Relaxed structures from a DFT study of an ordered monolayer of the amine C6H7N (R-NH2 → RNH2*, R = phenyl) on bare Cu2O(111)

They can include metastable forms, forms that only their symmetry keeps from distorting, and reference structures, such as a clean host or a free molecule. Many lattices were held, and may come from another functional. Learned potentials proposed many of the starting structures, and made any amorphous part.

A slab (18 C, 32 Cu, 21 H, 3 N and 16 O atoms), relaxed in rev-vdW-DF2 with the first 24 atoms held:
90
Lattice="0 10.3618 0 -5.9824 0 0 0 0 36" pbc="T T F"
O -2.482 1.739 1
O -5.474 6.92 1
Cu -1.04 2.603 1.627
Cu -4.031 7.784 1.627
Cu -2.604 0.077 1.687
Cu -3.858 2.662 1.716
Cu -5.595 5.258 1.687
Cu -0.867 7.843 1.716
O -5.477 3.472 2.111
O -2.486 8.653 2.111
Cu -2.011 4.684 2.224
Cu -5.002 9.865 2.224
O -0.15 0.395 3.472
O -3.141 5.576 3.472
Cu -5.933 3.676 3.914
Cu -2.941 8.857 3.914
Cu -4.649 1.229 4.211
Cu -1.657 1.218 4.158
Cu -4.649 6.399 4.158
Cu -1.658 6.41 4.211
Cu -3.211 3.872 4.253
Cu -0.219 9.053 4.253
O -3.14 2.11 4.836
O -0.149 7.291 4.836
O -0.252 3.815 5.774
O -3.206 9.01 5.775
Cu -0.242 2.098 6.532
Cu -4.739 4.678 6.511
Cu -1.737 4.68 6.522
Cu -3.201 7.291 6.513
Cu -4.69 9.864 6.532
Cu -1.713 9.854 6.534
Cu -3.246 2.04 6.679
Cu -0.156 7.236 6.679
O -0.212 0.36 7.243
O -3.241 5.561 7.216
O -3.338 1.965 8.528
O -0.137 7.179 8.527
Cu -3.306 0.138 8.923
Cu -1.7 2.822 8.873
Cu -4.924 2.827 8.99
Cu -0.185 5.375 8.966
Cu -4.549 8.026 9.046
Cu -1.744 7.987 8.999
Cu -0.365 0.377 9.112
Cu -3.207 5.505 9.092
O -0.348 3.727 9.76
O -3.121 8.889 9.825
H -3.512 3.882 10.751
H -1.991 4.499 10.902
N -2.993 4.766 10.892
H -1.571 9.763 10.857
N -0.736 0.004 10.987
H -5.945 9.756 11.346
H -3.102 1.207 11.399
H -3.838 8.696 11.815
C -1.024 1.023 11.962
H -5.407 4.563 11.99
C -2.319 1.531 12.097
H -5.139 7.693 12.131
C -3.394 5.33 12.15
N -4.731 8.612 12.315
C -4.691 5.102 12.623
H -1.451 6.171 12.553
H -4.994 1.04 12.728
C -0.019 1.441 12.838
C -2.458 5.997 12.944
C -2.612 2.399 13.149
H -3.629 2.772 13.274
C -4.767 8.995 13.665
H -2.758 9.796 13.727
C -0.322 2.298 13.894
C -5.019 5.484 13.927
H -0.821 8.334 13.901
C -1.623 2.777 14.06
C -2.797 6.365 14.247
H -0.038 5.274 14.309
C -3.686 9.639 14.282
C -5.951 8.807 14.396
H -5.52 2.572 14.604
C -4.071 6.097 14.748
H -1.873 3.436 14.894
H -2.057 6.855 14.884
C -3.796 10.092 15.598
C -0.063 9.234 15.717
H -4.333 6.393 15.766
H -2.949 0.25 16.053
H -0.994 9.074 16.268
C -4.969 9.885 16.329
H -5.047 10.233 17.361

A slab (18 C, 32 Cu, 21 H, 3 N and 16 O atoms), relaxed in rev-vdW-DF2 with the first 24 atoms held:
90
Lattice="0 10.3618 0 -5.9824 0 0 0 0 36" pbc="T T F"
O -2.482 1.739 1
O -5.474 6.92 1
Cu -1.04 2.603 1.627
Cu -4.031 7.784 1.627
Cu -2.604 0.077 1.687
Cu -3.858 2.662 1.716
Cu -5.595 5.258 1.687
Cu -0.867 7.843 1.716
O -5.477 3.472 2.111
O -2.486 8.653 2.111
Cu -2.011 4.684 2.224
Cu -5.002 9.865 2.224
O -0.15 0.395 3.472
O -3.141 5.576 3.472
Cu -5.933 3.676 3.914
Cu -2.941 8.857 3.914
Cu -4.649 1.229 4.211
Cu -1.657 1.218 4.158
Cu -4.649 6.399 4.158
Cu -1.658 6.41 4.211
Cu -3.211 3.872 4.253
Cu -0.219 9.053 4.253
O -3.14 2.11 4.836
O -0.149 7.291 4.836
O -0.245 3.788 5.778
O -3.209 9.061 5.776
Cu -4.734 4.673 6.486
Cu -1.727 4.68 6.508
Cu -3.204 7.323 6.517
Cu -1.703 9.909 6.549
Cu -0.221 2.091 6.591
Cu -4.695 9.914 6.57
Cu -3.187 2.098 6.681
Cu -0.184 7.279 6.665
O -3.239 5.557 7.189
O -0.212 0.38 7.367
O -3.192 2.147 8.532
O -0.203 7.303 8.502
Cu -4.603 8.203 8.818
Cu -1.73 8.34 8.764
Cu -1.611 3.075 8.873
Cu -0.089 5.503 8.919
Cu -3.16 0.345 8.988
Cu -4.705 3.098 9.02
Cu -3.253 5.564 9.077
Cu -0.385 0.402 9.286
O -3.196 9.002 9.658
O -0.202 3.887 9.767
H -2.605 7.199 10.583
H -1.604 5.888 10.798
N -2.593 6.185 10.841
H -5.359 1.588 11.172
H -4.912 9.491 11.158
C -0.205 0.882 11.314
H -1.095 3.326 11.274
C -5.915 9.852 11.412
H -5.013 6.836 11.657
C -1.441 1.388 11.832
N -1.63 2.746 11.944
H -0.677 7.918 12.039
C -0.889 8.983 11.95
H -2.588 3.047 12.131
C -3.084 6.068 12.187
C -2.397 0.486 12.323
C -2.112 9.488 12.396
C -4.375 6.511 12.484
H -3.349 0.866 12.698
H -2.86 8.817 12.827
H -1.23 5.288 12.975
C -2.238 5.637 13.213
H -5.856 2.975 13.394
N -4.884 2.96 13.712
C -4.796 6.579 13.813
H -4.537 3.884 13.965
H -5.786 6.975 14.047
H -0.329 0.739 14.18
C -2.672 5.683 14.54
C -4.541 1.925 14.586
C -5.351 0.78 14.701
C -3.946 6.168 14.846
H -2.675 2.837 15.196
C -3.322 1.96 15.29
H -2.002 5.354 15.338
H -5.581 9.18 15.543
C -4.933 10.059 15.472
H -4.275 6.229 15.886
C -2.918 0.874 16.064
C -3.714 10.09 16.155
H -1.962 0.921 16.59
H -3.391 9.239 16.758

A slab (18 C, 32 Cu, 21 H, 3 N and 16 O atoms), relaxed in rev-vdW-DF2 with the first 24 atoms held:
90
Lattice="0 10.3618 0 -5.9824 0 0 0 0 36" pbc="T T F"
O -2.482 1.739 1
O -5.474 6.92 1
Cu -1.04 2.603 1.627
Cu -4.031 7.784 1.627
Cu -2.604 0.077 1.687
Cu -3.858 2.662 1.716
Cu -5.595 5.258 1.687
Cu -0.867 7.843 1.716
O -5.477 3.472 2.111
O -2.486 8.653 2.111
Cu -2.011 4.684 2.224
Cu -5.002 9.865 2.224
O -0.15 0.395 3.472
O -3.141 5.576 3.472
Cu -5.933 3.676 3.914
Cu -2.941 8.857 3.914
Cu -4.649 1.229 4.211
Cu -1.657 1.218 4.158
Cu -4.649 6.399 4.158
Cu -1.658 6.41 4.211
Cu -3.211 3.872 4.253
Cu -0.219 9.053 4.253
O -3.14 2.11 4.836
O -0.149 7.291 4.836
O -0.23 3.836 5.774
O -3.233 9.018 5.774
Cu -0.226 2.124 6.537
Cu -4.721 4.699 6.515
Cu -1.712 4.706 6.517
Cu -3.222 7.306 6.538
Cu -4.715 9.887 6.519
Cu -1.739 9.879 6.513
Cu -3.174 2.114 6.68
Cu -0.214 7.301 6.679
O -0.239 0.383 7.231
O -3.219 5.564 7.227
O -3.196 2.153 8.53
O -0.259 7.347 8.527
Cu -4.685 8.27 8.95
Cu -3.208 0.357 9.006
Cu -4.735 3.083 8.986
Cu -1.639 3.079 8.952
Cu -0.224 5.546 8.988
Cu -1.806 8.264 8.991
Cu -0.25 0.426 9.099
Cu -3.235 5.592 9.094
O -0.202 3.887 9.759
O -3.254 9.061 9.782
N -0.183 0.7 11.039
N -3.223 5.899 11.026
H -5.221 1.073 11.212
H -0.844 1.471 11.211
H -2.345 6.409 11.2
H -3.987 6.574 11.162
H -1.3 4.151 11.634
H -4.435 9.148 11.695
C -3.354 4.766 11.912
C -0.46 9.923 11.875
C -2.245 3.948 12.148
C -5.424 9.003 12.144
H -2.535 0.079 12.158
H -5.451 5.1 12.283
C -1.744 9.723 12.386
C -4.585 4.471 12.499
C -5.699 7.892 12.945
C -2.379 2.842 12.99
H -1.513 2.212 13.207
H -4.901 7.183 13.185
C -2.007 8.606 13.183
C -4.708 3.363 13.34
C -0.997 7.681 13.465
C -3.607 2.54 13.588
H -3.008 8.47 13.598
H -5.665 3.142 13.817
H -1.203 6.81 14.093
H -3.707 1.68 14.254
H -0.9 10.339 14.78
N -0.613 0.842 15.24
H -4.82 9.218 15.222
H -1.412 1.315 15.663
C -4.585 10.016 15.932
C -5.476 0.737 16.061
H -2.755 9.101 16.602
C -3.429 9.957 16.708
C -5.175 1.751 16.988
H -5.857 2.6 17.094
C -3.129 0.608 17.625
C -4.015 1.682 17.758
H -2.227 0.552 18.238
H -3.803 2.478 18.476

A slab (32 Cu and 16 O atoms), relaxed in rev-vdW-DF2 with the first 24 atoms held:
48
Lattice="0 10.3618 0 -5.9824 0 0 0 0 36" pbc="T T F"
O -2.482 1.739 1
O -5.474 6.92 1
Cu -1.04 2.603 1.627
Cu -4.031 7.784 1.627
Cu -2.604 0.077 1.687
Cu -3.858 2.662 1.716
Cu -5.595 5.258 1.687
Cu -0.867 7.843 1.716
O -5.477 3.472 2.111
O -2.486 8.653 2.111
Cu -2.011 4.684 2.224
Cu -5.002 9.865 2.224
O -0.15 0.395 3.472
O -3.141 5.576 3.472
Cu -5.933 3.676 3.914
Cu -2.941 8.857 3.914
Cu -4.649 1.229 4.211
Cu -1.657 1.218 4.158
Cu -4.649 6.399 4.158
Cu -1.658 6.41 4.211
Cu -3.211 3.872 4.253
Cu -0.219 9.053 4.253
O -3.14 2.11 4.836
O -0.149 7.291 4.836
O -0.344 3.857 5.745
O -3.148 9.024 5.774
Cu -0.21 2.097 6.369
Cu -3.246 7.261 6.395
Cu -4.863 4.736 6.495
Cu -1.845 4.706 6.459
Cu -4.604 9.921 6.508
Cu -1.632 9.876 6.459
Cu -3.363 2.233 6.69
Cu -0.092 7.419 6.698
O -0.142 0.388 7.166
O -3.344 5.55 7.182
O -3.654 2.42 8.541
O -5.975 7.597 8.565
Cu -0.895 1.264 8.683
Cu -2.794 6.442 8.78
Cu -3.278 0.663 9.034
Cu -5.261 3.237 9.02
Cu -0.372 5.838 9.047
Cu -2.118 3.329 9.089
Cu -4.376 8.42 9.053
Cu -1.535 8.516 9.088
O -0.659 4.186 9.752
O -2.991 9.38 9.754

A slab (6 C, 16 Cu, 7 H, 1 N and 8 O atoms), relaxed in rev-vdW-DF2 with the first 12 atoms held:
38
Lattice="2.9912 -5.1809 0 2.9912 5.1809 0 0 0 36" pbc="T T F"
O 3.5 1.739 1
Cu 1.951 -2.578 1.627
Cu 3.378 0.077 1.687
Cu 2.124 2.662 1.716
O 3.496 -1.709 2.111
Cu 0.98 -0.497 2.224
O 2.842 -4.786 3.472
Cu 3.041 -1.505 3.914
Cu 1.334 1.229 4.211
Cu 4.325 1.218 4.158
Cu 2.772 3.872 4.253
O 2.842 2.11 4.836
O 2.754 -1.353 5.772
Cu 2.761 -3.066 6.529
Cu 1.275 -0.485 6.515
Cu 4.248 -0.491 6.507
Cu 2.762 2.096 6.683
O 5.751 0.375 7.219
O 2.683 2.111 8.534
Cu 4.102 -2.185 8.98
Cu 1.237 -2.131 9.006
Cu 2.618 0.302 8.977
Cu 5.582 0.356 9.077
O 2.694 -1.341 9.804
N 5.134 0.44 10.98
H 4.296 -0.16 11.064
H 4.842 1.42 11.109
H 2.766 3.15 11.775
C 0.188 0.081 11.908
H 3.812 -3.058 12.184
C 3.396 3.92 12.23
C 1.004 1.077 12.451
C 1.438 -1.6 13.104
C 2.032 0.727 13.328
H 1.611 -2.648 13.36
C 2.259 -0.613 13.654
H 2.646 1.511 13.776
H 3.061 -0.884 14.344

A slab (6 C, 16 Cu, 7 H, 1 N and 8 O atoms), relaxed in rev-vdW-DF2 with the first 12 atoms held:
38
Lattice="2.9912 -5.1809 0 2.9912 5.1809 0 0 0 36" pbc="T T F"
O 3.5 1.739 1
Cu 1.951 -2.578 1.627
Cu 3.378 0.077 1.687
Cu 2.124 2.662 1.716
O 3.496 -1.709 2.111
Cu 0.98 -0.497 2.224
O 2.842 -4.786 3.472
Cu 3.041 -1.505 3.914
Cu 1.334 1.229 4.211
Cu 4.325 1.218 4.158
Cu 2.772 3.872 4.253
O 2.842 2.11 4.836
O 2.768 -1.354 5.775
Cu 2.783 -3.069 6.532
Cu 1.286 -0.488 6.522
Cu 4.266 -0.499 6.512
Cu 2.819 2.087 6.681
O 5.762 0.374 7.23
O 2.827 2.087 8.533
Cu 1.416 -2.21 8.957
Cu 4.271 -2.177 9.004
Cu 2.868 0.288 8.995
Cu 2.8 -4.835 9.099
O 2.825 -1.366 9.781
N 3.112 -4.922 11.031
H 0.422 -0.713 11.185
H 0.949 0.851 11.18
H 2.42 -2.434 11.707
C 5.027 0.63 11.917
H 4.383 -1.404 12.225
C 4.794 1.982 12.191
C 4.207 -0.354 12.47
C 3.742 2.334 13.038
C 3.158 0.011 13.315
H 3.564 3.387 13.273
C 2.917 1.357 13.602
H 2.537 -0.766 13.764
H 2.103 1.642 14.273

A slab (16 Cu and 8 O atoms), relaxed in rev-vdW-DF2 with the first 12 atoms held:
24
Lattice="2.9912 -5.1809 0 2.9912 5.1809 0 0 0 36" pbc="T T F"
O 3.5 1.739 1
Cu 1.951 -2.578 1.627
Cu 3.378 0.077 1.687
Cu 2.124 2.662 1.716
O 3.496 -1.709 2.111
Cu 0.98 -0.497 2.224
O 2.842 -4.786 3.472
Cu 3.041 -1.505 3.914
Cu 1.334 1.229 4.211
Cu 4.325 1.218 4.158
Cu 2.772 3.872 4.253
O 2.842 2.11 4.836
O 2.76 -1.392 5.765
Cu 4.276 -0.489 6.399
Cu 2.763 -3.107 6.504
Cu 1.259 -0.528 6.453
Cu 2.783 1.865 6.69
O 5.771 0.348 7.192
O 2.721 1.474 8.531
Cu 5.479 -0.841 8.654
Cu 2.821 -0.322 9.034
Cu 4.208 2.467 9.048
Cu 4.185 -2.813 9.1
O 2.718 -1.985 9.774
